Relaxed structures: FrKI2

Films of FrKI2 with (10-10) faces were cut to different thicknesses. Each has the bulk's composition, and bare surfaces. Indices refer to the conventional cell of the ordered crystal (R-3m). The in-plane lattice was held at the bulk's, and all atoms relaxed.

The (10-10) surface of FrKI2 (R-3m), 9.0 Å film, relaxed in HSE06:
24
Lattice="26.4178 0 0 0 5.3107 0 0 0 20.5018" pbc="T T F"
I 24.539 0 5.862
I 4.832 2.655 6.499
K 22.702 2.655 6.545
Fr 0.991 2.655 7.156
I 13.855 2.655 7.414
Fr 16.5 0 7.931
Fr 9.844 2.655 8.169
I 19.613 2.655 8.493
K 5.196 0 8.563
K 21.789 0 9.737
I 1.957 0 9.95
I 24.072 2.655 9.852
I 6.848 2.655 10.552
I 11.152 0 10.65
K 13.435 2.655 10.765
K 3.609 2.655 11.939
I 15.611 0 12.009
Fr 25.379 0 12.333
Fr 18.724 2.655 12.571
I 21.369 0 13.087
Fr 7.815 0 13.346
I 3.974 0 14.003
K 12.522 0 13.957
I 10.685 2.655 14.64

The (10-10) surface of FrKI2 (R-3m), 9.0 Å film, relaxed in PBEsol:
24
Lattice="25.8546 0 0 0 5.1972 0 0 0 20.5018" pbc="T T F"
I 24.036 0 6.025
I 4.71 2.599 6.556
K 22.163 2.599 6.582
Fr 0.955 2.599 7.252
I 13.541 2.599 7.512
Fr 16.156 0 8.035
Fr 9.655 2.599 8.199
I 19.178 2.599 8.525
K 5.095 0 8.601
K 21.364 0 9.685
I 23.608 2.599 9.819
I 1.89 0 9.972
I 6.728 2.599 10.53
I 10.865 0 10.683
K 13.109 2.599 10.817
K 3.523 2.599 11.901
I 15.295 0 11.976
Fr 24.818 0 12.303
Fr 18.316 2.599 12.467
I 20.931 0 12.99
Fr 7.664 0 13.25
I 3.908 0 13.946
K 12.309 0 13.92
I 10.437 2.599 14.477

The (10-10) surface of FrKI2 (R-3m), 9.0 Å film, relaxed in r2SCAN:
24
Lattice="26.4493 0 0 0 5.2651 0 0 0 20.5018" pbc="T T F"
I 24.578 0 5.903
I 4.869 2.633 6.493
K 22.703 2.633 6.566
Fr 0.991 2.633 7.151
I 13.838 2.633 7.444
Fr 16.542 0 7.949
Fr 9.822 2.633 8.125
I 19.651 2.633 8.523
K 5.22 0 8.585
K 21.866 0 9.72
I 24.151 2.633 9.823
I 1.974 0 9.948
I 6.843 2.633 10.554
I 11.115 0 10.679
K 13.399 2.633 10.782
K 3.597 2.633 11.917
I 15.615 0 11.979
Fr 25.444 0 12.376
Fr 18.723 2.633 12.553
I 21.428 0 13.058
Fr 7.825 0 13.351
K 12.563 0 13.936
I 3.948 0 14.009
I 10.688 2.633 14.598
